Relaxed point defects in Ti3Pd5In (P4/nmm)

Each is one defect in a periodic cell, named by the atoms that it adds and removes. Nearby atoms may have rearranged, and its site needn't be the most stable one. Unless it was free, the lattice is the bulk crystal's, which may come from another functional.

One interstitial C atom (CIn10Pd50Ti30), relaxed in r2SCAN with the lattice free:
91
Lattice="6.4737 -3.2368 0 3.2368 6.4737 0 0 0 27.535" pbc="T T T"
Ti 4.111 0.79 0.867
Ti 7.301 0.861 0.867
Ti 4.04 3.98 0.867
Ti 7.23 4.051 0.867
Ti 0.815 0.802 1.085
Pd 2.469 -0.859 2.307
Pd 5.635 -0.774 2.307
Pd 5.671 2.421 2.313
Pd 8.865 2.385 2.307
Pd 2.477 2.456 2.307
In 0.815 0.802 4.123
In 4.04 0.804 4.107
In 7.287 0.79 4.107
In 7.301 4.037 4.107
In 4.054 4.051 4.107
Pd 2.432 -0.824 5.823
Pd 5.673 -0.809 5.823
Pd 2.441 2.418 5.823
Pd 5.671 2.42 5.814
Pd 8.9 2.423 5.823
Ti 0.815 0.802 7.346
Ti 4.053 0.802 7.347
Ti 7.289 0.803 7.347
Ti 4.052 4.038 7.347
Ti 7.288 4.039 7.347
Pd 2.434 -0.814 8.604
Pd 5.67 -0.819 8.604
Pd 2.432 2.421 8.604
Pd 5.671 2.42 8.6
Pd 8.91 2.42 8.604
Pd 0.815 0.802 10.219
Pd 4.054 0.804 10.215
Pd 7.287 0.804 10.215
Pd 4.054 4.037 10.215
Pd 7.287 4.037 10.215
Ti 2.434 -0.816 11.59
Ti 5.671 -0.816 11.59
Ti 2.434 2.42 11.59
Ti 5.671 2.42 11.596
Ti 8.908 2.421 11.59
Pd 4.049 0.8 12.949
Pd 7.291 0.799 12.949
Pd 4.05 4.042 12.949
Pd 7.293 4.041 12.949
Pd 0.815 0.802 12.955
Pd 2.435 -0.822 14.576
Pd 5.67 -0.81 14.576
Pd 2.44 2.422 14.576
Pd 5.671 2.42 14.571
Pd 8.902 2.419 14.576
Ti 0.815 0.802 15.915
Ti 4.054 0.799 15.936
Ti 7.292 0.804 15.936
Ti 4.049 4.037 15.936
Ti 7.287 4.042 15.936
Pd 2.415 -0.801 17.312
Pd 5.689 -0.832 17.312
Pd 2.419 2.402 17.312
Pd 5.671 2.42 17.304
Pd 8.923 2.439 17.312
Pd 4.06 0.795 18.908
Pd 7.297 0.81 18.908
Pd 4.045 4.031 18.908
Pd 7.281 4.046 18.908
Pd 0.815 0.802 18.975
Ti 2.439 -0.814 20.179
Ti 5.666 -0.819 20.179
Ti 2.432 2.426 20.179
Ti 5.671 2.42 20.158
Ti 8.91 2.415 20.179
Pd 4.061 0.818 21.679
Pd 7.274 0.811 21.679
Pd 4.068 4.03 21.679
Pd 7.28 4.023 21.679
Pd 0.815 0.802 21.773
In 2.497 -0.898 23.408
In 5.608 -0.735 23.408
In 5.671 2.42 23.448
In 8.826 2.357 23.408
In 2.516 2.484 23.408
Pd 0.815 0.802 24.649
Pd 4.09 0.787 25.269
Pd 7.304 0.839 25.269
Pd 4.037 4.002 25.269
Pd 7.252 4.054 25.269
Ti 5.722 -0.868 26.682
Ti 2.383 -0.764 26.682
C 0.815 0.802 26.672
Ti 2.382 2.369 26.682
Ti 5.671 2.42 26.669
Ti 8.96 2.472 26.682
